Relaxed structures: amorphous Ni70Si23B7

A learned potential made each cell by melting and quenching, and DFT then relaxed it at 0 K.

A cell of the glass, with its volume free (B6Ni69Si23), relaxed in r2SCAN:
98
Lattice="10.0994 0 0 0 10.0994 0 0 0 10.0994" pbc="T T T"
Ni 3.254 0.118 0.003
Ni 9.305 0.414 0.094
Ni 5.989 0.446 0.16
Si 5.421 4.447 0.246
Ni 6.594 6.515 0.331
Ni 2.259 2.389 0.709
Ni 3.958 6.33 0.701
Si 5.197 8.349 0.667
Si 2.388 8.176 0.889
Ni 10.075 7.887 1.041
Ni 7.617 8.807 1.042
Si 1.236 0.318 1.136
Si 2.24 4.666 1.077
Ni 9.768 2.642 1.4
Ni 7.73 4.48 1.44
Ni 0.042 5.178 1.568
Si 7.708 0.899 1.663
Si 4.107 1.393 1.651
Ni 6.14 2.575 1.767
Si 8.347 6.654 1.868
Ni 3.866 3.579 2.314
Ni 5.552 9.871 2.277
Ni 5.538 5.327 2.355
Ni 2.012 6.473 2.392
Ni 3.341 9.378 2.59
Ni 9.726 0.416 2.72
Ni 6.344 7.642 2.723
Ni 1.109 8.651 2.929
Ni 1.471 3.83 3.016
Ni 2.173 1.455 3.075
Si 4.121 7.081 3.051
Ni 8.835 8.348 3.299
Ni 8.092 2.13 3.463
Ni 9.221 4.13 3.523
Si 6.775 3.927 3.581
Ni 7.123 0.012 3.827
Ni 4.796 1.535 3.79
Ni 0.063 6.313 3.808
Ni 7.687 5.952 3.912
Si 0.19 2.144 4.149
Ni 3.065 5.371 4.318
Si 3.107 3.07 4.469
Ni 5.009 8.732 4.509
Ni 1.114 0.027 4.747
Ni 5.431 6.131 4.68
Ni 2.662 8.013 4.659
Si 3.31 0.188 4.886
Si 7.278 8.182 4.901
Ni 5.177 3.743 5.103
Si 6.648 1.864 5.156
B 8.932 4.939 5.285
Ni 8.916 0.474 5.35
Ni 0.813 4.25 5.367
Ni 0.036 8.205 5.404
Si 1.402 6.412 5.608
Ni 1.734 1.963 5.941
Ni 8.802 2.954 5.864
Ni 8.5 6.677 6.024
Ni 4.413 1.71 6.187
Ni 6.336 9.955 6.252
Ni 7.046 4.744 6.416
Ni 3.127 4.002 6.544
B 5.092 5.211 6.488
Ni 3.676 6.524 6.514
Ni 6.087 7.311 6.591
Si 4.324 8.747 6.764
Si 0.454 9.795 7
Ni 8.339 8.9 7.142
Ni 2.687 0.137 7.227
Ni 1.97 7.982 7.188
Ni 6.788 2.18 7.313
Ni 9.293 4.845 7.435
Si 0.824 3.258 7.459
Ni 1.542 5.469 7.601
Ni 9.111 1.284 7.793
Ni 5.154 3.697 7.792
B 8.329 3.195 7.908
Ni 9.971 7.226 7.86
Si 3.269 2.202 8.134
Si 7.57 6.554 8.098
Ni 4.89 0.416 8.173
Si 7.196 0.317 8.427
Ni 5.108 6.012 8.485
B 3.118 6.282 8.468
Ni 1.208 1.401 8.813
Ni 6.322 8.401 8.784
Ni 3.72 8.114 8.946
Ni 7.23 4.501 8.957
Ni 3.221 4.384 9.178
Ni 1.09 9.043 9.221
Si 8.841 8.419 9.335
B 9.664 2.348 9.465
Ni 0.709 4.03 9.539
Ni 9.058 6.006 9.748
Ni 7.669 2.276 9.784
Ni 1.582 6.462 9.773
Ni 4.679 2.416 9.854
B 8.92 3.948 10.062

A cell of the glass, with its volume free (B8Ni71Si23), relaxed in r2SCAN:
102
Lattice="10.2307 0 0 0 10.2307 0 0 0 10.2307" pbc="T T T"
Ni 4.741 6.506 0.126
Ni 3.144 8.524 0.424
Si 5.508 8.674 0.441
Ni 8.053 1.727 0.509
Si 1.104 7.309 0.513
Si 8.893 6.066 0.643
Ni 9.022 3.842 0.697
Ni 2.145 3.383 0.889
Ni 5.998 2.705 0.992
Ni 8.962 8.416 1.064
Si 3.873 1.854 1.164
Ni 6.719 5.178 1.151
Ni 4.344 4.259 1.311
Si 1.054 9.922 1.335
B 7.588 10.172 1.408
Ni 5.613 0.294 1.608
Ni 0.366 1.965 1.593
Ni 2.588 5.963 1.711
Ni 3.162 0.061 2.292
Ni 9.267 0.295 2.319
Si 4.888 6.134 2.437
Ni 0.069 6.57 2.398
Si 7.386 7.033 2.379
Ni 4.559 8.348 2.393
B 8.91 2.902 2.467
Ni 1.901 8.218 2.559
Ni 7.317 1.62 2.732
Ni 0.495 4.066 2.662
Ni 8.484 4.957 2.865
Si 6.434 3.84 2.992
Ni 2.39 2.134 3.087
Ni 4.855 2.091 3.226
Ni 7.383 9.193 3.16
Si 9.752 8.64 3.355
Ni 3.641 4.427 3.653
Ni 1.039 0.001 3.837
Si 1.631 5.607 3.804
Si 0.122 2.144 3.969
Ni 3.457 6.931 4.061
Ni 5.953 7.467 4.14
Ni 4.97 9.967 4.077
Ni 8.719 6.948 4.287
Ni 8.222 3.095 4.488
Ni 8.703 0.606 4.633
B 3.567 2.649 4.708
Si 2.943 9.139 4.665
Si 6.568 1.309 4.757
Ni 1.698 3.503 4.842
Ni 1.075 7.618 4.768
Ni 7.077 5.386 4.906
Ni 5.504 3.589 5.017
Ni 9.993 5.045 5.168
Si 4.533 5.603 5.539
Ni 2.385 1.12 5.618
B 7.436 7.634 5.599
Ni 6.687 9.444 5.689
Ni 9.218 8.7 5.883
Si 0.169 0.463 5.995
Ni 4.747 1.607 6.03
Ni 2.123 5.599 6.072
Ni 10.02 2.691 6.305
Ni 3.353 7.55 6.444
Ni 3.522 3.601 6.599
Si 8.32 4.197 6.596
Ni 5.832 7.107 6.559
Ni 6.938 2.448 6.694
B 1.309 3.93 6.662
Ni 4.178 9.72 6.677
Ni 8.428 6.409 6.794
Si 0.381 6.942 6.813
Ni 1.447 9.056 6.825
Ni 6.15 4.751 7.068
Ni 8.359 0.639 7.254
B 5.226 3.036 7.636
Si 6.132 0.04 7.703
Si 3.105 1.349 7.799
Ni 10.215 4.859 7.799
Ni 7.563 8.388 7.778
Ni 4.11 5.785 7.936
Ni 0.823 1.112 8.003
Si 9.569 9.295 8.168
Ni 1.91 3.492 8.44
Si 3.083 8.838 8.414
Ni 8.674 2.79 8.526
B 6.09 6.272 8.524
Ni 1.938 6.794 8.545
Ni 5.187 8.165 8.522
Ni 7.899 5.197 8.927
Ni 6.331 1.937 8.952
Ni 9.639 7.152 8.995
Ni 3.988 2.759 9.328
Ni 5.633 4.375 9.33
Ni 4.502 0.235 9.424
Ni 1.123 9.051 9.394
Si 0.341 2.66 9.714
Ni 7.251 9.85 9.731
Si 3.051 5.015 9.784
B 7.333 3.483 9.885
Ni 9.744 0.447 9.987
Ni 7.141 7.288 9.954
Ni 2.173 1.038 10.088
Ni 0.722 5.168 10.156

A cell of the glass, with its volume free (B6Ni69Si23), relaxed in r2SCAN:
98
Lattice="10.1117 0 0 0 10.1117 0 0 0 10.1117" pbc="T T T"
Si 5.187 7.632 0.108
Ni 1.774 2.792 0.229
Ni 1.751 6.483 0.152
Si 0.073 1.175 0.25
Ni 6.56 3.407 0.452
Ni 9.182 5.817 0.537
Ni 9.052 9.16 0.477
B 2.677 9.925 0.477
Ni 3.66 1.433 0.963
Ni 7.898 1.352 1.025
Ni 6.279 5.716 1.017
Ni 1.191 8.771 1.057
Si 7.736 7.523 1.226
Ni 4.25 3.713 1.271
Ni 3.883 6.126 1.259
Ni 3.603 8.528 1.526
B 5.652 2.249 1.732
Ni 1.282 4.756 1.677
Ni 5.686 0.242 1.785
Si 8.19 4.028 1.885
Ni 10.05 2.684 2.046
Ni 9.957 0.284 2.362
Si 1.929 7.001 2.356
Ni 5.802 7.78 2.445
Si 2.314 2.703 2.514
Si 7.76 9.717 2.476
Ni 2.418 0.2 2.634
Ni 9.657 7.938 2.811
Ni 6.02 4.105 2.915
B 5.052 5.833 2.921
Ni 7.841 6.034 2.884
Ni 7.481 2.138 3.192
Ni 3.236 4.729 3.195
Ni 4.445 1.922 3.27
Si 10.049 5.707 3.291
Si 4.419 9.434 3.51
Ni 3.715 7.142 3.799
B 9.335 2.279 3.879
Ni 1.03 1.429 4.113
Ni 0.889 3.834 4.052
Ni 6.262 0.386 4.218
Ni 7.49 8.277 4.188
Ni 8.75 0.417 4.448
B 2.924 1.023 4.397
Ni 8.451 4.06 4.361
Si 0.557 9.367 4.519
Ni 6.024 6.468 4.592
Ni 1.332 7.252 4.566
Si 5.885 2.84 4.783
Ni 2.763 9.208 5.019
Ni 3.01 2.922 5.064
Ni 4.661 4.757 5.096
Si 2.396 5.251 5.218
Si 8.166 6.184 5.168
Ni 5.174 8.616 5.564
Ni 4.348 0.959 5.698
Ni 0.082 5.516 5.693
Ni 9.783 2.418 5.761
Ni 9.34 8.03 5.761
Ni 7.346 1.786 6.079
Si 7.229 9.613 6.068
Ni 3.273 7.112 6.342
Ni 1.709 0.836 6.418
Ni 6.904 4.729 6.463
Ni 1.335 3.772 6.673
Ni 7.167 7.437 6.709
Ni 9.349 0.21 6.75
Ni 5.172 2.981 6.858
Si 5.254 6.196 6.933
Ni 1.244 8.408 6.938
Si 2.999 2.419 7.333
Ni 3.458 4.692 7.322
Si 3.517 9.499 7.254
B 8.75 2.109 7.443
Ni 9.124 4.042 7.354
Si 1.527 6.169 7.521
Ni 5.787 0.545 7.607
Ni 9.258 6.476 7.801
Ni 5.317 8.254 8.003
Ni 0.457 2.146 8.231
Si 8.4 8.723 8.203
Ni 7.054 2.835 8.266
Ni 0.429 9.803 8.712
Ni 5.513 4.848 8.814
Ni 3.743 6.564 8.798
Ni 8.3 0.833 8.857
Ni 2.469 0.881 8.879
Si 7.804 4.885 8.948
Ni 0.75 4.672 9.004
Ni 4.306 2.703 9.106
Ni 2.48 8.512 9.083
Ni 7.168 6.974 9.153
Si 0.233 7.666 9.333
Ni 4.462 9.824 9.593
Si 3.033 4.61 9.681
Si 6.061 1.319 9.751
Ni 9.065 3.245 9.948
Ni 6.785 9.254 9.957

A cell of the glass, with its volume free (B8Ni71Si23), relaxed in r2SCAN:
102
Lattice="10.2322 0 0 0 10.2322 0 0 0 10.2322" pbc="T T T"
Ni 5.752 2.27 0.184
Ni 9.99 10.168 0.189
Si 7.857 1.227 0.308
Si 9.617 4.138 0.309
Ni 0.315 6.198 0.304
Ni 2.211 0.538 0.712
Si 4.467 0.588 0.887
Ni 6.434 9.712 0.935
Ni 8.106 5.868 1.029
Ni 3.611 8.708 0.95
Ni 3.49 2.885 1.095
Si 9.507 8.166 1.207
Ni 5.57 6.962 1.341
Ni 9.88 2.117 1.493
Ni 6.098 4.516 1.485
B 1.541 9.071 1.528
Ni 3.561 5.334 1.632
Ni 1.172 4.295 1.746
Ni 1.557 7.167 2.074
Ni 8.576 0.049 2.211
Ni 6.572 1.574 2.333
Si 1.805 2.096 2.381
Ni 7.38 8.072 2.536
Ni 9.021 4.289 2.633
Ni 0.675 0.136 2.718
Si 3.857 7.297 2.731
Si 4.942 3.232 2.796
Ni 3.961 1.231 2.941
Ni 9.36 6.726 2.916
Ni 5.08 9.235 2.958
Si 7.195 5.782 3.189
B 6.919 9.961 3.231
Si 8.588 2.168 3.29
Ni 2.795 3.898 3.518
Ni 2.59 9.094 3.483
Ni 4.919 5.445 3.596
Si 0.705 5.33 3.7
Ni 0.477 3.044 3.991
Ni 6.921 3.592 3.982
Si 8.997 8.76 4.023
Ni 2.551 6.324 4.291
Ni 5.933 1.04 4.541
Ni 2.277 1.326 4.554
Ni 8.285 0.489 4.751
Ni 4.427 2.9 4.929
Ni 0.219 7.333 4.962
Ni 6.548 8.976 5.001
Si 4.142 10.066 4.953
Ni 7.849 6.998 5.128
Ni 4.416 7.67 5.059
Ni 0.547 9.818 5.072
Ni 9.236 5.044 5.264
Ni 8.919 2.652 5.471
Ni 6.121 5.37 5.619
Si 2.2 8.179 5.564
Si 3.835 5.152 5.702
Ni 2.11 3.497 5.826
B 7.573 4.071 5.939
B 6.072 7.35 6.102
Si 0.816 1.59 6.19
Ni 6.455 2.573 6.259
B 0.213 3.846 6.412
Ni 1.156 5.697 6.393
Ni 8.735 8.953 6.452
Ni 2.604 10.142 6.615
Si 6.939 0.289 6.72
Ni 4.709 1.079 6.869
B 7.826 5.544 6.876
Si 9.46 6.862 6.975
Ni 9.186 0.955 7.175
Ni 4.242 3.434 7.206
Ni 5.221 8.902 7.154
Ni 0.767 8.627 7.309
Ni 8.77 3.711 7.541
Ni 5.035 6.373 7.605
Ni 7.238 7.42 7.7
Ni 3.08 7.823 7.665
Ni 6.46 4.382 7.88
Ni 2.924 5.228 7.905
Si 2.102 2.934 7.959
Ni 7.237 1.9 8.377
B 9.811 9.826 8.437
Ni 1.207 0.804 8.46
B 5.412 2.574 8.459
Ni 0.567 4.514 8.523
Si 1.306 6.706 8.566
Ni 8.579 5.724 8.822
Si 3.252 9.822 8.8
Ni 7.844 9.805 8.834
Ni 5.48 0.255 9.009
Ni 3.618 1.815 9.106
Ni 9.535 7.985 9.117
Ni 9.467 2.182 9.269
Si 5.362 8.236 9.411
Ni 4.625 4.273 9.557
Si 6.311 5.811 9.681
Ni 3.722 6.668 9.763
Ni 1.626 8.566 9.802
Ni 7.555 3.73 9.941
Ni 1.388 2.676 10.091
Si 2.376 4.74 10.088
Ni 7.44 7.779 10.129

A cell of the glass, with its volume free (B6Ni69Si23), relaxed in r2SCAN:
98
Lattice="10.1145 0 0 0 10.1145 0 0 0 10.1145" pbc="T T T"
Ni 8.614 6.641 0.129
Ni 0.893 7.268 0.115
Si 9.303 1.261 0.17
B 8.139 4.69 0.224
Ni 7.125 0.498 0.787
B 3.81 9.771 0.816
Ni 2.377 5.508 0.883
Si 4.665 5.773 0.976
Si 7.206 8.335 1.049
Si 2.509 2.492 1.341
Ni 2.98 7.975 1.417
Si 9.978 5.476 1.492
Ni 9.282 3.386 1.561
Ni 4.692 1.396 1.694
Ni 0.626 1.396 1.849
Ni 6.65 2.817 1.893
Ni 4.098 3.854 2.044
Ni 7.494 5.097 2.007
Si 0.813 8.975 1.999
Ni 5.198 9.194 2.12
Ni 5.979 6.942 2.336
Ni 8.813 9.708 2.3
Ni 2.71 0.165 2.352
Ni 8.64 7.231 2.433
Ni 1.159 6.826 2.564
Ni 1.621 4.265 2.781
Ni 3.564 6.148 2.896
Si 6.691 0.589 3.011
Ni 8.602 1.81 3.21
Si 5.097 2.544 3.643
Ni 2.737 2.154 3.692
Ni 9.477 5.091 3.737
Ni 5.616 4.959 3.784
Si 0.441 2.691 3.88
Si 7.5 3.688 3.873
Ni 2.413 8.487 3.929
Ni 6.828 8.58 3.94
Ni 0.672 0.359 3.966
Si 4.627 7.888 4.01
Ni 9.809 8.297 4.099
Si 7.426 6.384 4.195
Ni 4.688 0.222 4.267
Si 3.432 4.302 4.47
Si 1.007 6.594 4.693
Ni 8.513 10.072 4.811
Ni 6.824 1.687 5.048
Si 2.557 0.325 5.236
Ni 3.111 6.475 5.156
Ni 1.26 4.336 5.307
Ni 9.013 3.105 5.475
B 8.017 8.237 5.498
Ni 5.273 3.483 5.703
Ni 9.191 6.658 5.742
Ni 5.392 6.496 5.845
Ni 7.378 4.87 5.875
Ni 0.789 1.65 6.128
Ni 3.936 8.69 6.146
Ni 1.095 8.845 6.057
Ni 3.053 2.416 6.156
Si 5.017 1.141 6.347
Ni 6.45 9.312 6.296
Si 8.623 1.159 6.614
Ni 3.513 4.786 6.88
Ni 1.437 6.488 6.914
Si 9.619 4.797 6.958
B 3.584 6.789 7.005
Ni 8.843 8.981 7.13
Ni 7.318 6.977 7.22
Ni 6.977 2.724 7.37
Ni 2.573 0.254 7.629
Ni 1.461 3.777 7.646
Si 5.758 4.824 7.598
Si 5.327 7.855 7.839
Ni 4.622 2.688 7.969
Ni 9.359 2.803 7.996
B 2.558 2.241 8.137
Ni 0.152 0.598 8.243
Ni 9.513 6.792 8.17
Ni 5.239 0.094 8.306
Si 0.7 8.586 8.288
Ni 7.849 4.87 8.411
Ni 2.809 7.906 8.46
Ni 7.751 0.711 8.578
Si 1.956 5.611 8.861
Ni 4.225 5.989 8.883
Ni 7.146 8.614 8.951
B 3.579 9.528 9.198
Ni 10.1 4.618 9.522
Ni 1.146 2.33 9.647
Ni 3.195 3.76 9.563
Ni 3.492 1.312 9.685
Si 5.762 1.877 9.76
Ni 7.812 2.837 9.813
Ni 5.718 4.129 9.846
Ni 6.43 6.404 9.78
Ni 9.292 9.105 10.045
Ni 4.853 8.22 10.053
Ni 1.705 9.755 10.096

A cell of the glass, with its volume free (B8Ni71Si23), relaxed in r2SCAN:
102
Lattice="10.2343 0 0 0 10.2343 0 0 0 10.2343" pbc="T T T"
Ni 9.268 5.828 0.307
Ni 3.241 7.754 0.34
Ni 1.376 0.952 0.406
Ni 5.052 4.064 0.386
Si 1.096 7.184 0.484
Si 7.136 4.953 0.638
Ni 5.388 8.74 0.901
Ni 3.138 5.303 0.95
Si 9.611 0.024 1.053
Si 5.633 2.03 1.228
B 10.118 4.106 1.199
Ni 1.674 3.347 1.308
Ni 5.357 6.257 1.481
Ni 7.798 8.924 1.526
Ni 7.748 1.321 1.77
Ni 8.412 3.596 1.757
Ni 4.104 0.442 1.89
Ni 1.877 9.294 1.913
Ni 0.78 5.672 2.094
B 3.781 8.678 2.09
Ni 7.983 6.46 2.214
Ni 3.904 3.05 2.305
Ni 9.969 8.083 2.335
Ni 10.162 1.79 2.416
Si 2.176 1.385 2.528
Ni 6.232 4.191 2.644
Ni 2.874 7.012 2.615
B 2.499 4.727 2.683
Si 6.259 9.92 2.691
B 6.339 6.146 3.296
Ni 5.182 7.844 3.295
Ni 5.957 1.87 3.478
Ni 9.992 4.108 3.574
Ni 4.269 5.17 3.636
Si 0.408 10.013 3.644
Ni 8.38 0.217 3.821
Si 8.149 2.742 3.881
Ni 2.03 3.181 3.86
Ni 7.461 8.045 3.917
Si 9.779 6.498 4.033
Ni 3.413 9.295 4.03
B 4.526 3.217 4.135
Ni 7.93 5.216 4.282
Ni 1.846 5.599 4.34
Ni 1.419 7.996 4.263
Ni 3.514 1.409 4.516
Ni 10.205 1.849 4.845
Ni 5.738 10.094 4.815
Si 3.596 7.044 4.87
Ni 6.197 3.79 5.076
Ni 5.949 6.37 5.176
Ni 9.613 8.685 5.192
Ni 7.481 1.51 5.699
Ni 0.84 4.007 5.748
Ni 1.55 10.113 5.671
Si 5.307 1.883 5.817
Ni 3.644 3.704 5.852
Si 7.494 9.192 5.901
Ni 4.966 8.337 6.045
Si 1.945 2.053 6.143
Ni 8.663 3.585 6.136
Ni 0.498 6.709 6.142
Ni 8.307 6.871 6.1
Si 3.737 10.121 6.441
Ni 9.413 0.405 6.564
Si 2.381 5.565 6.634
Si 7.028 5.117 6.698
Ni 2.556 7.994 6.782
Ni 4.474 6.122 7.078
Ni 6.15 0.154 7.376
Si 0.547 8.919 7.369
Ni 6.389 3.01 7.51
Si 10.227 4.915 7.508
Ni 4.105 1.822 7.656
Ni 0.137 2.426 7.684
Ni 6.428 7.396 7.664
Ni 2.133 3.598 7.851
Ni 8.5 8.746 7.893
Si 8.261 1.794 8.006
Ni 2.064 0.618 8.132
Ni 4.256 4.161 8.407
Si 8.408 6.5 8.458
Ni 0.393 6.956 8.539
Ni 4.278 8.827 8.458
Ni 8.539 4.147 8.669
Ni 6.344 5.18 8.811
Ni 10.063 0.215 8.931
Ni 2.625 5.983 8.877
B 5.243 2.597 9.152
Si 6.513 9.035 9.19
B 1.364 2.499 9.404
Si 4.792 6.693 9.363
Ni 0.735 4.516 9.618
Ni 7.86 0.406 9.733
Ni 5.261 0.638 9.695
B 2.68 4.039 9.74
Ni 7.076 2.723 9.912
Ni 3.414 2.207 10.065
Ni 9.417 8.321 10.12
Si 3.147 9.953 10.058
Ni 9.665 2.411 10.193
Ni 7.118 7.148 10.205
